Relaxed structures from a DFT study of a free-standing (101) film of 5 cation layers cut from tetragonal (P42/nmc) ZrO2; indexed on a 3.6 × 3.6 × 5.2 Å cell, at -3% biaxial strain, bare

They can include metastable forms, forms that only their symmetry keeps from distorting, and reference structures, such as a clean host or a free molecule. Many lattices were held, and may come from another functional. Learned potentials proposed many of the starting structures, and made any amorphous part.

A bulk crystal (ZrO2), relaxed in r2SCAN+rVV10 with the lattice of the film's plane held:
{"group": "P2_1/m", "cell": {"a": 3.753, "b": 3.487, "c": 5.362, "beta": 97.42}, "sites": [["O", "2e", 0.2384, 0.75, 0.5671], ["O", "2e", 0.2593, 0.75, 0.0621], ["Zr", "2e", 0.1972, 0.25, 0.7615]]}

A film (40 O and 20 Zr atoms), relaxed in r2SCAN+rVV10:
60
Lattice="6.9738 0 0 3.4869 6.135 0 0 0 28" pbc="T T F"
O 3.483 2.981 7.016
O 6.97 2.981 7.016
O 1.74 0.151 7.152
O 5.228 0.151 7.152
Zr 3.485 1.082 7.903
Zr 6.971 1.082 7.903
Zr 5.227 4.112 7.923
Zr 8.714 4.112 7.923
O 3.484 5.012 8.588
O 6.971 5.013 8.587
O 1.74 2.227 8.8
O 5.227 2.226 8.8
O 3.484 0.91 10.035
O 6.972 0.91 10.035
O 5.228 4.3 10.244
O 8.714 4.3 10.244
Zr 1.741 2.11 10.89
Zr 5.227 2.11 10.89
Zr 3.484 5.171 10.96
Zr 6.971 5.171 10.96
O 3.484 2.98 11.572
O 6.971 2.98 11.573
O 1.74 0.237 11.833
O 5.227 0.237 11.833
O 3.483 5.017 13.086
O 6.971 5.017 13.086
O 1.74 2.31 13.353
O 5.226 2.309 13.354
Zr 1.739 0.108 13.941
Zr 5.226 0.108 13.941
Zr 3.483 3.162 14.059
Zr 6.97 3.162 14.058
O 3.482 0.961 14.646
O 6.97 0.961 14.646
O 5.226 4.389 14.914
O 8.713 4.389 14.914
O 3.483 3.035 16.167
O 6.969 3.035 16.166
O 1.738 0.293 16.427
O 5.225 0.294 16.427
Zr 5.225 4.238 17.04
Zr 8.712 4.238 17.039
Zr 3.481 1.163 17.109
Zr 6.968 1.163 17.109
O 3.481 5.108 17.755
O 6.969 5.108 17.754
O 1.739 2.364 17.965
O 5.226 2.364 17.965
O 3.483 1.048 19.2
O 6.97 1.048 19.2
O 5.225 4.398 19.412
O 8.712 4.397 19.413
Zr 1.738 2.195 20.097
Zr 5.225 2.195 20.097
Zr 3.482 5.299 20.076
Zr 6.968 5.299 20.077
O 3.482 3.124 20.848
O 6.969 3.124 20.848
O 1.74 0.294 20.984
O 5.226 0.294 20.984

A film (40 O and 20 Zr atoms), relaxed in r2SCAN+rVV10 with its symmetry held:
60
Lattice="6.9738 0 0 3.4869 6.135 0 0 0 28" pbc="T T F"
O 3.487 2.98 7.019
O 6.974 2.98 7.019
O 1.743 0.15 7.156
O 5.23 0.15 7.156
Zr 3.487 1.08 7.906
Zr 6.974 1.08 7.906
Zr 5.23 4.11 7.927
Zr 8.717 4.11 7.927
O 3.487 5.01 8.591
O 6.974 5.01 8.591
O 1.743 2.225 8.803
O 5.23 2.225 8.803
O 3.487 0.909 10.038
O 6.974 0.909 10.038
O 5.23 4.299 10.247
O 8.717 4.299 10.247
Zr 1.743 2.109 10.894
Zr 5.23 2.109 10.894
Zr 3.487 5.17 10.962
Zr 6.974 5.17 10.962
O 3.487 2.979 11.575
O 6.974 2.979 11.575
O 1.743 0.236 11.835
O 5.23 0.236 11.835
O 3.487 5.018 13.087
O 6.974 5.018 13.087
O 1.743 2.309 13.353
O 5.23 2.309 13.353
Zr 1.743 0.108 13.943
Zr 5.23 0.108 13.943
Zr 3.487 3.162 14.057
Zr 6.974 3.162 14.057
O 3.487 0.961 14.647
O 6.974 0.961 14.647
O 5.23 4.387 14.913
O 8.717 4.387 14.913
O 3.487 3.034 16.165
O 6.974 3.034 16.165
O 1.743 0.291 16.425
O 5.23 0.291 16.425
Zr 5.23 4.235 17.038
Zr 8.717 4.235 17.038
Zr 3.487 1.161 17.106
Zr 6.974 1.161 17.106
O 3.487 5.106 17.753
O 6.974 5.106 17.753
O 1.743 2.361 17.962
O 5.23 2.361 17.962
O 3.487 1.045 19.197
O 6.974 1.045 19.197
O 5.23 4.395 19.409
O 8.717 4.395 19.409
Zr 1.743 2.19 20.094
Zr 5.23 2.19 20.094
Zr 3.487 5.296 20.073
Zr 6.974 5.296 20.073
O 3.487 3.121 20.844
O 6.974 3.121 20.844
O 1.743 0.291 20.981
O 5.23 0.291 20.981
